Relaxed structures from a DFT study of RuF3 adsorbed on Ru/Si-terminated CsCl-type RuSi(110)

They can include metastable forms and reference structures, such as a clean host or a free molecule. Learned potentials proposed many of the starting structures, and made any amorphous part.

A slab (F3Ru33Si32), relaxed in rev-vdW-DF2 with the first 32 atoms held:
68
Lattice="10.1525 0 0 -3.3842 9.5719 0 0 0 22.5" pbc="T T F"
Ru 0.846 1.196 6
Si 3.384 1.196 6
Ru 5.922 1.196 6
Si 8.46 1.196 6
Si 0 3.59 6
Ru 2.538 3.59 6
Si 5.076 3.59 6
Ru 7.614 3.59 6
Ru -0.846 5.982 6
Si 1.692 5.982 6
Ru 4.23 5.982 6
Si 6.768 5.982 6
Si -1.692 8.375 6
Ru 0.846 8.375 6
Si 3.384 8.375 6
Ru 5.922 8.375 6
Si 0 0 8.072
Ru 2.538 0 8.072
Si 5.076 0 8.072
Ru 7.614 0 8.072
Ru -0.846 2.393 8.072
Si 1.692 2.393 8.072
Ru 4.23 2.393 8.072
Si 6.768 2.393 8.072
Si -1.692 4.786 8.072
Ru 0.846 4.786 8.072
Si 3.384 4.786 8.072
Ru 5.922 4.786 8.072
Ru -2.538 7.179 8.072
Si 0 7.179 8.072
Ru 2.538 7.179 8.072
Si 5.076 7.179 8.072
Ru 0.874 1.177 10.092
Ru 5.919 1.192 10.101
Ru 2.538 3.59 10.076
Ru 7.615 3.59 10.071
Ru -0.843 5.987 10.101
Ru 4.202 6.003 10.092
Ru 0.846 8.375 10.086
Ru 5.922 8.376 10.076
Si 3.402 1.189 10.208
Si 8.46 1.205 10.168
Si -0.009 3.587 10.168
Si 5.085 3.592 10.168
Si 1.674 5.989 10.208
Si 6.769 5.973 10.168
Si -1.68 8.361 10.208
Si 3.371 8.39 10.209
Ru 7.66 0.031 12.122
Ru 4.244 2.447 12.122
Ru 9.305 2.393 12.108
Ru 0.832 4.731 12.122
Ru 5.923 4.785 12.108
Ru 7.567 7.147 12.122
Si 0.034 0.018 12.217
Si 1.686 2.354 12.217
Si 3.389 4.823 12.217
Ru 2.536 7.179 12.17
Si 5.042 7.16 12.217
Ru -0.845 9.57 12.17
Si 6.794 2.429 12.335
Si 8.433 4.747 12.335
Si 5.213 0.195 12.413
Si -0.137 6.984 12.409
Ru 0.845 8.374 14.025
F 2.499 7.211 14.266
F -0.806 9.54 14.266
F 0.841 8.368 15.898

A slab (F3Ru33Si32), relaxed in rev-vdW-DF2 with the first 32 atoms held:
68
Lattice="10.1525 0 0 -3.3842 9.5719 0 0 0 22.5" pbc="T T F"
Ru 0.846 1.196 6
Si 3.384 1.196 6
Ru 5.922 1.196 6
Si 8.46 1.196 6
Si 0 3.59 6
Ru 2.538 3.59 6
Si 5.076 3.59 6
Ru 7.614 3.59 6
Ru -0.846 5.982 6
Si 1.692 5.982 6
Ru 4.23 5.982 6
Si 6.768 5.982 6
Si -1.692 8.375 6
Ru 0.846 8.375 6
Si 3.384 8.375 6
Ru 5.922 8.375 6
Si 0 0 8.072
Ru 2.538 0 8.072
Si 5.076 0 8.072
Ru 7.614 0 8.072
Ru -0.846 2.393 8.072
Si 1.692 2.393 8.072
Ru 4.23 2.393 8.072
Si 6.768 2.393 8.072
Si -1.692 4.786 8.072
Ru 0.846 4.786 8.072
Si 3.384 4.786 8.072
Ru 5.922 4.786 8.072
Ru -2.538 7.179 8.072
Si 0 7.179 8.072
Ru 2.538 7.179 8.072
Si 5.076 7.179 8.072
Ru 0.833 1.191 10.095
Si 3.365 1.169 10.141
Ru 5.876 1.202 10.088
Ru 2.56 3.547 10.088
Ru 7.593 3.633 10.088
Ru -0.832 5.989 10.095
Ru 4.277 5.978 10.088
Si 6.788 6.011 10.141
Ru 0.845 8.361 10.095
Ru 5.924 8.391 10.095
Si 8.433 1.216 10.189
Si 0 3.59 10.164
Si 5.076 3.59 10.211
Si 1.719 5.963 10.189
Si -1.692 8.375 10.177
Si 3.384 8.375 10.163
Ru 2.547 0.014 12.114
Ru -0.852 2.411 12.119
Ru 0.852 4.767 12.119
Ru 2.556 7.181 12.119
Ru 7.605 7.165 12.114
Ru 4.212 9.569 12.119
Si 10.142 0.008 12.24
Ru 4.255 2.425 12.248
Ru 5.897 4.754 12.248
Si 0.011 7.171 12.24
Si 5.082 0.024 12.252
Si 1.712 2.406 12.251
Si 8.44 4.773 12.251
Si 5.07 7.155 12.252
Si 6.863 2.324 12.64
Si 3.289 4.855 12.643
Ru 5.078 3.59 14.303
F 6.769 2.394 14.398
F 3.385 4.785 14.401
F 5.079 3.591 16.175

A slab (F3Ru33Si32), relaxed in rev-vdW-DF2 with the first 32 atoms held:
68
Lattice="10.1525 0 0 -3.3842 9.5719 0 0 0 22.5" pbc="T T F"
Ru 0.846 1.196 6
Si 3.384 1.196 6
Ru 5.922 1.196 6
Si 8.46 1.196 6
Si 0 3.59 6
Ru 2.538 3.59 6
Si 5.076 3.59 6
Ru 7.614 3.59 6
Ru -0.846 5.982 6
Si 1.692 5.982 6
Ru 4.23 5.982 6
Si 6.768 5.982 6
Si -1.692 8.375 6
Ru 0.846 8.375 6
Si 3.384 8.375 6
Ru 5.922 8.375 6
Si 0 0 8.072
Ru 2.538 0 8.072
Si 5.076 0 8.072
Ru 7.614 0 8.072
Ru -0.846 2.393 8.072
Si 1.692 2.393 8.072
Ru 4.23 2.393 8.072
Si 6.768 2.393 8.072
Si -1.692 4.786 8.072
Ru 0.846 4.786 8.072
Si 3.384 4.786 8.072
Ru 5.922 4.786 8.072
Ru -2.538 7.179 8.072
Si 0 7.179 8.072
Ru 2.538 7.179 8.072
Si 5.076 7.179 8.072
Ru 7.605 3.57 10.045
Ru 0.869 1.184 10.11
Ru 5.907 1.183 10.08
Ru 2.548 3.572 10.075
Si 6.767 5.948 10.147
Ru -0.861 6.014 10.133
Ru 4.239 5.968 10.072
Ru 5.921 8.379 10.081
Si 3.389 1.194 10.2
Si 8.457 1.212 10.17
Si -0.016 3.609 10.175
Si 5.084 3.582 10.167
Si 1.707 5.979 10.172
Si -1.707 8.376 10.215
Ru 0.807 8.388 10.157
Si 3.392 8.391 10.162
Ru 7.602 0.045 12.12
Ru 4.254 2.4 12.123
Ru -0.856 2.451 12.12
Ru 0.909 4.744 12.104
Ru 5.966 4.778 12.108
Ru 2.635 7.193 12.109
Ru 2.477 0.023 12.231
Si 5.091 0.013 12.238
Si 10.076 0.068 12.217
Si 1.704 2.39 12.239
Si 3.425 4.795 12.236
Ru 7.52 7.209 12.185
Si 6.815 2.453 12.286
Si 0.218 7.098 12.306
Si 5.103 7.233 12.279
Si -1.665 4.809 12.615
Ru -1.189 7.482 14.109
F -1.438 5.253 14.26
F -1.028 9.434 14.382
F -1.193 7.179 15.964
